Relaxed crystal structures

Cd5SeS4 (I-4), relaxed in r2SCAN+rVV10:
{"group": "I-4", "cell": {"a": 9.327, "c": 5.9}, "sites": [["Se", "2a", 0, 0, 0], ["S", "8g", 0.0996, 0.3024, 0.5003], ["Cd", "2c", 0, 0.5, 0.25], ["Cd", "8g", 0.1035, 0.7951, 0.7401]]}
